Relaxed structures from a DFT study of these cases:
- an O vacancy with added H near the interface of amorphous Al2O3 on amorphous InGaZn4O7
- an O vacancy near the interface of amorphous Al2O3 on amorphous InGaZn4O7

They can include metastable forms and reference structures, such as a clean host or a free molecule. Learned potentials proposed many of the starting structures, and made any amorphous part.

A periodic cell (Al52Ga11HIn11O154Zn44, charge +3), relaxed in HSE06:
273
Lattice="11 0 0 0 11 0 0 0 25.5228" pbc="T T T"
O 2.176 0.296 0.015
Al 3.618 1.323 0.019
Zn 3.579 4.394 0.002
Zn 0.561 1.338 0.143
O 5.581 3.962 0.132
Al 10.647 4.591 0.295
Zn 2.276 6.944 0.311
O 8.528 7.627 0.301
Zn 10.519 7.887 0.269
Zn 5.11 8.63 0.372
Ga 6.659 0.472 0.483
In 7.33 5.669 0.453
O 7.001 9.69 0.605
O 3.232 8.818 0.742
Zn 8.623 2.331 1.345
O 2.995 5.593 1.415
O 6.064 7.123 1.46
O 3.977 1.857 1.676
O 10.443 1.637 1.818
O 7.74 4.071 1.973
O 0.916 7.621 2.021
O 6.885 1.4 2.085
O 10.767 4.557 2.109
In 7.76 8.416 2.141
In 5.664 3.162 2.271
Zn 4.458 6.477 2.385
Zn 1.351 5.728 2.542
Zn 2.421 8.92 2.554
Zn 10.76 0.004 2.797
O 9.516 9.508 2.898
Ga 3.08 0.945 3.033
Zn 0.384 2.848 3.13
O 1.698 10.671 3.072
O 4.833 4.809 3.314
O 8.817 6.862 3.437
Zn 10.605 7.946 3.395
In 8.955 4.695 3.561
O 3.798 7.889 3.595
O 6.991 9.523 3.694
O 4.444 10.923 3.735
Zn 6.358 0.559 3.766
O 2.191 2.441 3.768
O 5.361 2.399 4.439
O 1.909 5.479 4.443
Zn 5.2 9.019 4.392
Ga 8.704 10.075 4.597
O 10.298 3.487 4.679
In 3.408 3.849 4.672
O 10.335 0.19 4.806
Zn 5.768 5.651 4.832
O 0.905 8.337 4.819
O 7.489 4.726 5.03
Zn 2.632 7.294 5.066
Zn 1.096 10.355 5.222
O 7.691 0.476 5.319
Ga 8.216 7.069 5.256
O 6.419 7.307 5.501
Zn 4.425 0.695 5.59
In 0.402 4.899 5.825
O 8.966 8.709 5.848
Zn 9.478 1.535 5.975
O 9.721 6.197 5.964
O 2.571 0.35 6.109
O 4.673 4.594 6.108
In 6.502 3.192 6.151
O 5.089 9.812 6.18
In 10.842 7.997 6.6
O 1.844 3.65 6.69
O 3.383 7.771 6.78
Zn 6.68 10.81 6.888
Zn 1.597 1.712 6.96
O 5.497 1.488 7.109
O 8.242 2.43 7.2
Zn 5.5 8.146 7.163
H 9.071 5.295 7.325
O 0.893 9.588 7.327
Zn 3.07 9.694 7.256
O 0.825 6.304 7.487
O 10.796 1.548 7.57
Zn 4.722 5.081 7.973
O 6.336 4.071 8.261
O 9.04 5.049 8.277
Zn 2.563 6.91 8.265
O 6.76 9.607 8.41
Zn 9.769 2.98 8.466
Ga 2.001 3.878 8.546
O 5.611 6.769 8.518
Zn 4.247 1.255 8.57
Zn 0.201 10.885 8.57
Zn 6.98 2.333 8.766
O 2.583 2.17 8.911
Zn 7.252 5.649 8.93
O 3.882 10.368 8.914
Zn 10.645 5.856 9.021
O 3.167 5.138 9.145
O 0.38 4.029 9.424
O 9.62 10.339 9.635
In 8.18 8.898 9.691
O 5.734 1.42 9.977
O 2.496 7.736 9.954
Zn 5.655 10.347 10.043
O 8.638 2.3 10.08
O 1.237 0.001 10.236
O 7.619 7.053 10.332
O 10.541 7.159 10.369
Zn 5.441 7.306 10.351
In 2.9 9.66 10.673
Ga 8.713 0.572 10.771
In 2.17 1.724 10.997
Zn 3.487 5.123 11.25
Ga 1.193 7.31 11.152
O 4.866 8.92 11.228
O 7.39 10.339 11.161
Ga 5.377 2.475 11.433
O 6.576 3.92 11.385
Zn 0.415 4.387 11.43
Zn 10.876 10.078 11.412
O 3.702 3.203 11.509
Ga 8.338 3.53 11.469
O 9.535 4.872 11.706
O 3.526 0.346 11.81
Zn 9.021 6.927 11.753
O 4.959 6.2 11.921
O 1.714 5.754 12.06
O 1.252 8.891 12.065
O 9.846 0.521 12.168
O 0.754 2.665 12.191
O 9.415 8.714 12.544
Zn 6.412 5.338 12.837
O 8.42 2.516 13.015
Zn 4.747 7.909 12.984
Zn 7.793 9.662 13.028
O 5.648 1.591 13.126
Ga 10.235 2.01 13.232
Al 4.133 0.511 13.43
O 8.027 6.256 13.555
Zn 0.009 8.61 13.674
Zn 9.68 5.308 13.805
O 3.01 7.526 13.852
Al 2.003 6.064 14.039
Zn 4.306 3.261 14.137
O 6.407 8.369 14.055
Ga 7.036 2.36 14.225
Zn 1.625 2.647 14.188
O 2.718 4.413 14.22
O 0.188 6.679 14.156
O 3.237 1.638 14.318
O 6.179 4.059 14.341
O 4.242 9.949 14.321
O 10.47 3.702 14.364
O 0.255 1.218 14.457
O 7.219 10.699 14.582
Al 2.854 8.892 14.949
O 1.235 9.605 14.857
Al 7.587 7.326 14.957
Al 5.814 9.774 15.245
Al 0.367 10.969 15.604
O 7.78 1.875 15.827
O 9.103 7.798 15.79
O 1.744 5.992 15.92
Al 8.117 0.168 16.018
O 4.306 5.689 15.987
Al 0.119 6.735 16.006
O 9.696 10.398 15.952
Al 10.743 3.762 16.098
Al 2.913 4.463 16.14
Al 5.87 4.782 16.079
O 1.474 3.243 16.241
O 4.608 3.245 16.177
O 6.777 6.386 16.167
O 5.345 0.152 16.539
O 10.073 5.403 16.521
O 3.182 8.378 16.587
O 6.441 8.904 16.662
O 7.375 4.163 16.986
Al 9.721 8.945 16.978
O 0.869 0.533 17.103
Al 4.841 1.772 17.123
O 0.322 8.177 17.062
O 9.829 2.886 17.245
Al 3.531 6.495 17.415
Al 1.607 1.991 17.533
Al 8.572 5.325 17.545
Al 7.943 2.542 17.561
Al 6.432 7.443 17.762
Al 1.911 8.626 17.829
O 7.731 10.998 17.75
O 3.276 1.512 17.918
O 3.03 4.743 17.905
Al 6.084 10.233 17.969
O 6.162 2.327 18.223
O 5.05 6.514 18.402
O 7.801 6.588 18.517
O 2.426 7.182 18.622
O 9.467 9.416 18.667
O 2.213 10.014 18.826
O 1.085 2.942 18.915
O 5.943 8.793 19.028
O 8.787 1.889 19.097
Al 10.197 3.055 19.105
O 9.179 4.566 19.098
Al 3.318 0.323 19.231
O 5.077 0.107 19.307
Al 8.936 0.128 19.251
Al 2.495 4.185 19.459
Al 5.725 3.097 19.729
O 3.922 3.108 20.065
O 6.453 4.689 20.055
O 1.132 5.275 20.071
Al 8.178 5.619 20.134
Al 5.192 5.928 20.063
O 0.716 8.393 20.133
Al 9.991 8.505 20.068
O 10.664 0.222 20.259
Al 2.013 6.947 20.322
Al 1.181 10.126 20.401
O 9.29 7.01 20.46
Al 5.016 8.649 20.536
O 3.568 5.579 20.616
O 7.747 10.786 20.566
Al 6.092 0.334 20.839
O 2.438 0.42 20.771
O 10.528 2.991 20.946
O 3.294 8.338 20.958
O 5.855 2.047 21.141
O 5.852 7.172 21.157
Al 0.578 4.317 21.407
O 5.296 9.972 21.65
Al 10.743 1.387 21.67
O 9.518 9.171 21.669
Al 4.178 2.607 21.805
O 2.197 3.72 22.032
O 8.393 5.513 21.998
O 1.826 6.628 22.122
Al 9.024 7.261 22.191
Al 8.38 10.45 22.242
O 0.952 10.056 22.337
O 9.244 1.072 22.541
Al 3.279 5.331 22.474
Al 2.342 0.3 22.562
Al 2.96 8.066 22.721
O 3.938 1.135 22.778
O 4.674 4.048 22.767
O 6.83 0.299 23.001
O 1.06 1.593 22.951
O 10.805 4.779 22.951
Al 5.95 7.227 23.024
O 7.642 7.867 23.05
O 4.196 6.83 23.128
Al 8.977 4.531 23.286
O 10.426 7.471 23.291
Al 10.606 9.301 23.331
O 7.556 3.341 23.356
Al 5.064 10.559 23.369
Al 7.899 1.627 23.529
O 3.255 9.836 23.478
Al 0.825 6.331 23.626
Al 1.648 3.257 23.764
Al 6.019 4.158 23.881
O 8.939 9.887 23.923
O 2.288 5.081 24.065
O 6.468 5.831 24.074
O 5.769 8.844 24.093
O 1.929 7.858 24.201
Al 7.69 8.824 24.58
O 3.018 2.729 24.771
O 0.296 9.542 25.042
Al 2.122 9.558 24.98
O 5.057 0.392 25.082
O 0.394 3.174 25.101
O 9.04 4.729 25.071
O 8.017 1.455 25.256
O 0.349 6.132 25.399

A periodic cell (Al52Ga11HIn11O154Zn44, charge +2, net moment 1 μB), relaxed in HSE06:
273
Lattice="11 0 0 0 11 0 0 0 25.5228" pbc="T T T"
Al 3.606 1.323 0.015
Zn 3.563 4.393 0.016
O 5.563 3.963 0.134
Zn 0.551 1.349 0.165
Al 10.637 4.596 0.299
Zn 2.263 6.944 0.307
O 8.517 7.623 0.3
Zn 10.516 7.891 0.328
Zn 5.095 8.623 0.37
Ga 6.648 0.471 0.483
In 7.316 5.665 0.465
O 6.992 9.689 0.594
O 3.212 8.818 0.738
Zn 8.6 2.335 1.354
O 2.968 5.599 1.416
O 6.034 7.123 1.456
O 3.951 1.851 1.672
O 10.423 1.641 1.82
O 7.723 4.076 1.972
O 0.869 7.63 2.048
O 6.864 1.403 2.077
O 10.75 4.559 2.109
In 7.741 8.411 2.136
In 5.637 3.163 2.291
Zn 4.427 6.485 2.403
Zn 1.326 5.737 2.556
Zn 2.394 8.929 2.551
Zn 10.749 0.003 2.805
O 9.493 9.512 2.88
Ga 3.049 0.946 3.037
O 1.673 10.672 3.041
Zn 0.363 2.852 3.14
O 4.789 4.813 3.313
O 8.783 6.856 3.423
Zn 10.57 7.955 3.455
In 8.935 4.693 3.577
O 3.744 7.892 3.601
O 6.95 9.537 3.656
O 4.406 10.914 3.733
Zn 6.304 0.574 3.761
O 2.168 2.445 3.762
O 5.324 2.405 4.403
O 1.883 5.479 4.447
Zn 5.18 9.001 4.379
Ga 8.656 10.1 4.56
O 10.284 3.487 4.686
In 3.378 3.842 4.698
O 10.301 0.195 4.8
Zn 5.75 5.617 4.831
O 0.815 8.311 4.91
O 7.448 4.663 5.01
Zn 2.561 7.313 5.084
Ga 8.184 7.081 5.244
O 7.653 0.502 5.28
Zn 1.01 10.318 5.308
O 6.382 7.293 5.453
Zn 4.376 0.64 5.599
In 0.381 4.909 5.84
O 8.909 8.729 5.791
Zn 9.464 1.541 5.975
O 9.665 6.178 5.955
O 2.527 0.322 6.106
O 4.662 4.576 6.12
In 6.476 3.154 6.153
O 5.1 9.79 6.163
O 1.842 3.644 6.679
In 10.724 7.996 6.735
O 3.352 7.774 6.783
Zn 6.663 10.831 6.876
Zn 1.601 1.705 6.983
O 5.442 1.478 7.064
Zn 5.438 8.13 7.134
O 8.214 2.39 7.2
H 9.086 5.256 7.326
O 0.867 9.605 7.348
Zn 3.006 9.684 7.301
O 0.809 6.278 7.49
O 10.788 1.545 7.567
Zn 4.746 5.093 7.981
O 6.353 4.073 8.261
O 9.073 4.979 8.272
Zn 2.547 6.895 8.271
O 6.836 9.677 8.411
Zn 9.771 2.959 8.481
Ga 2.018 3.876 8.541
O 5.641 6.784 8.489
Zn 4.261 1.215 8.586
Zn 0.182 10.902 8.611
Zn 7.003 2.342 8.798
O 2.595 2.162 8.899
Zn 7.287 5.636 8.927
O 3.927 10.329 8.898
Zn 10.639 5.843 9.047
In 8.502 8.657 9.027
O 3.184 5.137 9.139
O 0.412 4.019 9.441
O 9.62 10.29 9.671
O 5.723 1.429 9.947
O 2.495 7.75 9.942
O 8.657 2.266 10.073
Zn 5.813 10.296 10.07
O 7.679 7.113 10.234
O 1.274 10.991 10.233
Zn 5.597 7.36 10.342
O 10.592 7.106 10.435
In 2.952 9.667 10.665
Ga 8.694 0.503 10.78
In 2.179 1.724 10.995
Zn 3.545 5.129 11.232
Ga 1.246 7.31 11.185
O 4.89 8.914 11.23
O 7.295 10.531 11.332
Ga 5.393 2.446 11.428
O 6.606 3.884 11.391
Zn 0.441 4.404 11.434
Zn 10.877 10.038 11.397
O 3.727 3.205 11.515
Ga 8.371 3.49 11.462
O 9.548 4.852 11.689
Zn 8.998 7.05 11.708
O 3.541 0.359 11.82
O 5.027 6.205 11.886
O 9.929 0.557 12.105
O 1.772 5.749 12.082
O 1.287 8.897 12.083
O 0.802 2.687 12.214
O 9.445 8.751 12.612
Zn 6.456 5.321 12.816
O 8.447 2.506 13.032
Zn 4.777 7.896 12.963
Zn 7.784 9.688 13.005
O 5.635 1.621 13.16
Ga 10.264 2.005 13.211
Al 4.136 0.518 13.442
O 8.052 6.279 13.525
Zn 9.717 5.33 13.728
Zn 0.042 8.623 13.69
O 3.049 7.527 13.862
Al 2.042 6.065 14.043
Zn 4.326 3.247 14.116
O 6.413 8.369 14.064
Ga 7.058 2.361 14.226
Zn 1.637 2.663 14.183
O 2.751 4.416 14.239
O 0.23 6.681 14.17
O 3.232 1.631 14.344
O 6.208 4.068 14.346
O 4.257 9.958 14.329
O 10.491 3.733 14.355
O 0.245 1.247 14.489
O 7.23 10.698 14.61
Al 7.611 7.329 14.937
Al 2.88 8.9 14.948
O 1.263 9.621 14.875
Al 5.827 9.771 15.242
Al 0.383 10.982 15.613
O 7.787 1.879 15.842
O 9.105 7.806 15.801
O 1.793 6.009 15.942
Al 8.132 0.173 16.028
O 4.336 5.693 15.997
Al 0.155 6.729 16.012
O 9.715 10.409 15.972
Al 10.749 3.771 16.086
Al 2.951 4.45 16.143
Al 5.894 4.789 16.066
O 4.617 3.247 16.172
O 1.483 3.258 16.247
O 6.815 6.387 16.165
O 5.341 0.156 16.549
O 10.098 5.413 16.541
O 3.198 8.385 16.592
O 6.415 8.902 16.674
O 7.383 4.17 16.992
Al 9.734 8.946 16.977
O 0.882 0.54 17.118
Al 4.846 1.776 17.119
O 0.335 8.18 17.064
O 9.841 2.894 17.242
Al 3.523 6.5 17.401
Al 1.613 2.006 17.531
Al 8.576 5.345 17.534
Al 7.95 2.554 17.561
Al 6.432 7.446 17.76
Al 1.923 8.633 17.822
O 7.731 10.986 17.757
O 3.281 1.524 17.925
O 3.05 4.74 17.912
Al 6.078 10.231 17.968
O 6.165 2.33 18.226
O 5.043 6.532 18.405
O 7.796 6.59 18.525
O 2.424 7.185 18.621
O 9.476 9.415 18.67
O 2.214 10.014 18.833
O 1.091 2.947 18.921
O 5.957 8.799 19.043
O 8.795 1.888 19.088
Al 10.201 3.062 19.095
O 9.176 4.568 19.093
Al 8.934 0.125 19.246
Al 3.314 0.329 19.232
O 5.072 0.107 19.313
Al 2.497 4.189 19.461
Al 5.721 3.098 19.728
O 3.919 3.106 20.073
O 6.445 4.691 20.053
O 1.128 5.28 20.068
Al 8.174 5.619 20.128
Al 5.186 5.932 20.058
O 0.716 8.394 20.147
Al 9.991 8.503 20.071
O 10.662 0.223 20.265
Al 2.01 6.95 20.319
Al 1.178 10.128 20.406
O 9.294 7.006 20.46
Al 5.018 8.649 20.537
O 3.565 5.578 20.617
O 7.747 10.794 20.569
Al 6.09 0.333 20.837
O 2.435 0.419 20.776
O 10.522 2.996 20.942
O 3.295 8.336 20.96
O 5.857 2.047 21.142
O 5.845 7.169 21.161
Al 0.571 4.323 21.404
Al 10.737 1.394 21.668
O 9.509 9.17 21.668
O 5.295 9.972 21.652
Al 4.182 2.605 21.808
O 2.187 3.729 22.032
O 8.382 5.513 21.995
O 1.821 6.627 22.12
Al 9.016 7.261 22.189
Al 8.379 10.455 22.243
O 0.944 10.058 22.349
O 9.239 1.079 22.544
Al 3.269 5.33 22.474
Al 2.334 0.304 22.568
Al 2.957 8.064 22.721
O 3.934 1.135 22.779
O 4.667 4.048 22.769
O 1.054 1.601 22.944
O 10.794 4.782 22.949
O 6.827 0.299 23.005
Al 5.943 7.223 23.026
O 4.189 6.826 23.131
O 7.635 7.865 23.05
Al 8.964 4.537 23.289
O 10.419 7.468 23.282
Al 10.598 9.293 23.34
O 7.545 3.343 23.359
Al 5.058 10.556 23.37
Al 7.892 1.629 23.533
O 3.251 9.833 23.474
Al 0.814 6.335 23.626
Al 1.639 3.262 23.764
Al 6.007 4.159 23.89
O 8.934 9.886 23.922
O 2.277 5.085 24.067
O 6.463 5.83 24.077
O 5.758 8.839 24.09
O 1.92 7.859 24.195
Al 7.685 8.821 24.581
O 3.012 2.733 24.766
Al 2.108 9.559 24.975
O 5.045 0.39 25.08
O 0.387 3.18 25.103
O 9.031 4.733 25.071
O 0.285 9.529 25.051
O 8.009 1.455 25.258
O 0.338 6.139 25.4
O 2.159 0.302 25.505

A periodic cell (Al52Ga11HIn11O154Zn44, charge +1), relaxed in HSE06:
273
Lattice="11 0 0 0 11 0 0 0 25.5228" pbc="T T T"
Al 3.606 1.33 0.001
Zn 3.558 4.401 0.033
O 5.56 3.974 0.133
Zn 0.553 1.36 0.178
Al 10.635 4.603 0.314
Zn 2.251 6.958 0.319
O 8.513 7.621 0.282
Zn 10.517 7.902 0.387
Zn 5.09 8.615 0.366
Ga 6.643 0.473 0.487
In 7.313 5.662 0.48
O 6.989 9.691 0.574
O 3.205 8.822 0.729
Zn 8.589 2.345 1.356
O 2.953 5.61 1.419
O 6.014 7.124 1.447
O 3.95 1.848 1.657
O 10.411 1.648 1.804
O 7.724 4.082 1.973
O 6.853 1.409 2.074
O 10.746 4.559 2.122
O 0.84 7.64 2.082
In 7.738 8.41 2.117
In 5.632 3.17 2.307
Zn 4.412 6.491 2.421
Zn 1.313 5.749 2.574
Zn 2.39 8.94 2.555
Zn 10.769 0 2.784
O 9.49 9.529 2.821
O 1.677 10.693 2.93
Ga 3.046 0.954 3.034
Zn 0.351 2.839 3.144
O 4.769 4.816 3.309
O 8.748 6.848 3.364
Zn 10.543 7.986 3.518
In 8.935 4.693 3.61
O 3.713 7.893 3.611
O 6.924 9.562 3.598
O 2.157 2.448 3.747
O 4.376 10.892 3.731
Zn 6.254 0.585 3.757
O 5.261 2.397 4.377
O 1.879 5.476 4.45
Zn 5.19 8.975 4.36
Ga 8.63 10.153 4.485
O 10.277 3.444 4.7
In 3.37 3.826 4.709
O 10.293 0.221 4.764
Zn 5.762 5.57 4.834
O 7.399 4.531 4.959
O 0.751 8.295 4.997
Zn 2.503 7.335 5.101
O 7.633 0.537 5.238
Ga 8.183 7.123 5.188
O 6.378 7.263 5.406
Zn 0.908 10.284 5.416
Zn 4.347 0.549 5.62
O 8.922 8.752 5.631
In 0.374 4.91 5.833
Zn 9.47 1.595 5.931
O 9.62 6.115 5.85
O 2.493 0.294 6.093
O 4.662 4.552 6.132
O 5.178 9.762 6.14
In 6.45 3.095 6.153
O 1.842 3.629 6.667
O 3.335 7.785 6.788
In 10.593 7.996 6.882
Zn 6.703 10.83 6.883
O 5.414 1.446 7.041
Zn 1.603 1.691 6.986
Zn 5.392 8.107 7.105
O 8.194 2.342 7.208
H 9.089 5.226 7.281
O 0.858 9.618 7.383
Zn 2.906 9.667 7.357
O 0.802 6.245 7.475
O 10.784 1.54 7.556
Zn 4.762 5.087 7.989
O 9.091 4.945 8.227
O 6.367 4.07 8.274
Zn 2.527 6.878 8.266
Zn 9.765 2.945 8.472
Ga 2.014 3.875 8.528
O 5.651 6.79 8.464
O 6.926 9.752 8.458
Zn 4.26 1.192 8.582
Zn 0.14 10.906 8.636
Zn 7.013 2.339 8.816
In 8.608 8.588 8.823
O 2.603 2.164 8.897
Zn 7.317 5.646 8.901
O 3.928 10.309 8.877
Zn 10.623 5.846 9.035
O 3.188 5.13 9.137
O 0.418 4.01 9.441
O 9.617 10.258 9.725
O 5.71 1.426 9.938
O 2.502 7.755 9.934
O 8.666 2.249 10.076
Zn 5.892 10.287 10.079
O 7.696 7.117 10.204
O 1.292 10.994 10.231
Zn 5.664 7.375 10.328
O 10.641 6.996 10.519
In 2.978 9.672 10.655
Ga 8.704 0.48 10.794
In 2.18 1.731 10.991
Zn 3.575 5.121 11.22
Ga 1.29 7.298 11.206
O 4.917 8.917 11.219
Ga 5.395 2.417 11.434
O 6.607 3.851 11.414
Zn 0.444 4.426 11.419
Zn 10.889 10.028 11.38
O 7.252 10.66 11.443
O 3.737 3.199 11.535
Ga 8.373 3.458 11.469
O 9.544 4.813 11.703
Zn 8.992 7.089 11.672
O 3.545 0.365 11.829
O 5.051 6.207 11.872
O 9.96 0.559 12.111
O 1.818 5.738 12.105
O 1.303 8.897 12.086
O 0.817 2.704 12.222
O 9.443 8.754 12.633
Zn 6.476 5.315 12.804
Zn 4.795 7.894 12.946
Zn 7.798 9.708 13.021
O 8.457 2.493 13.054
O 5.622 1.632 13.191
Ga 10.278 2.007 13.208
Al 4.128 0.521 13.454
O 8.058 6.283 13.523
Zn 9.729 5.338 13.698
Zn 0.053 8.623 13.682
O 3.07 7.529 13.867
Al 2.065 6.064 14.042
Zn 4.334 3.239 14.105
O 6.414 8.373 14.073
Ga 7.063 2.362 14.235
Zn 1.641 2.679 14.178
O 0.252 6.684 14.18
O 2.769 4.416 14.258
O 4.26 9.964 14.338
O 3.222 1.628 14.364
O 10.505 3.753 14.36
O 6.22 4.073 14.353
O 0.244 1.27 14.512
O 7.235 10.698 14.635
Al 7.619 7.33 14.929
Al 2.888 8.904 14.947
O 1.271 9.628 14.875
Al 5.83 9.771 15.247
Al 0.393 10.989 15.614
O 9.099 7.817 15.809
O 7.787 1.883 15.858
Al 8.139 0.179 16.041
O 4.351 5.695 16.006
O 1.82 6.019 15.957
Al 0.179 6.728 16.016
O 9.725 10.419 15.984
Al 10.756 3.779 16.087
Al 5.906 4.793 16.062
O 4.621 3.248 16.175
Al 2.972 4.442 16.15
O 6.831 6.39 16.17
O 1.489 3.267 16.258
O 5.339 0.161 16.561
O 10.113 5.425 16.556
O 3.2 8.394 16.595
O 6.396 8.903 16.685
O 7.388 4.177 16.997
Al 9.742 8.951 16.976
O 0.897 0.538 17.122
Al 4.849 1.78 17.124
O 0.343 8.185 17.064
O 9.848 2.902 17.244
Al 3.516 6.503 17.396
Al 1.618 2.01 17.534
Al 8.578 5.36 17.53
Al 7.956 2.566 17.565
Al 6.429 7.45 17.762
Al 1.929 8.643 17.825
O 7.733 10.979 17.766
O 3.285 1.531 17.936
O 3.06 4.739 17.92
Al 6.075 10.233 17.975
O 6.17 2.335 18.232
O 5.036 6.544 18.408
O 7.792 6.595 18.533
O 2.419 7.189 18.621
O 9.487 9.418 18.672
O 2.22 10.018 18.844
O 1.095 2.947 18.927
O 8.802 1.889 19.086
Al 10.205 3.069 19.095
O 9.172 4.572 19.091
O 5.963 8.805 19.054
Al 8.935 0.126 19.248
Al 3.316 0.336 19.243
O 5.074 0.113 19.323
Al 2.499 4.191 19.467
Al 5.72 3.099 19.733
O 3.92 3.104 20.081
O 6.442 4.693 20.053
O 1.126 5.283 20.067
Al 8.173 5.622 20.128
Al 5.182 5.934 20.055
Al 9.996 8.505 20.073
O 0.72 8.4 20.155
O 10.665 0.229 20.27
Al 2.012 6.952 20.32
Al 1.179 10.133 20.417
O 9.3 7.006 20.457
Al 5.019 8.648 20.54
O 3.562 5.578 20.616
O 7.751 10.798 20.57
Al 6.094 0.334 20.849
O 2.436 0.42 20.788
O 10.52 3.005 20.94
O 3.297 8.333 20.96
O 5.86 2.05 21.148
O 5.844 7.167 21.161
Al 0.568 4.332 21.408
Al 10.735 1.404 21.67
O 9.51 9.173 21.664
O 5.295 9.971 21.653
Al 4.185 2.607 21.816
O 2.186 3.739 22.032
O 8.383 5.517 21.993
O 1.82 6.627 22.12
Al 9.018 7.266 22.185
Al 8.385 10.458 22.243
O 0.939 10.066 22.362
O 9.236 1.087 22.543
Al 3.267 5.332 22.477
Al 2.329 0.312 22.584
Al 2.959 8.062 22.721
O 3.933 1.138 22.784
O 4.669 4.054 22.767
O 1.051 1.617 22.939
O 6.827 0.301 22.995
O 10.791 4.785 22.951
Al 5.945 7.223 23.026
O 7.634 7.876 23.037
O 4.191 6.823 23.13
Al 8.961 4.545 23.296
O 10.419 7.468 23.273
O 7.541 3.349 23.358
Al 10.599 9.289 23.354
Al 5.057 10.548 23.373
Al 7.887 1.634 23.532
O 3.254 9.826 23.466
Al 0.812 6.341 23.634
Al 1.637 3.274 23.768
Al 6.005 4.168 23.895
O 8.936 9.889 23.92
O 2.273 5.093 24.068
O 6.475 5.836 24.076
O 5.753 8.835 24.084
O 1.919 7.859 24.191
Al 7.687 8.821 24.576
O 3.02 2.748 24.758
Al 2.105 9.56 24.968
O 5.044 0.388 25.073
O 0.395 3.193 25.11
O 9.032 4.733 25.075
O 0.283 9.518 25.062
O 7.999 1.46 25.255
O 2.154 0.318 25.436
O 0.332 6.15 25.409
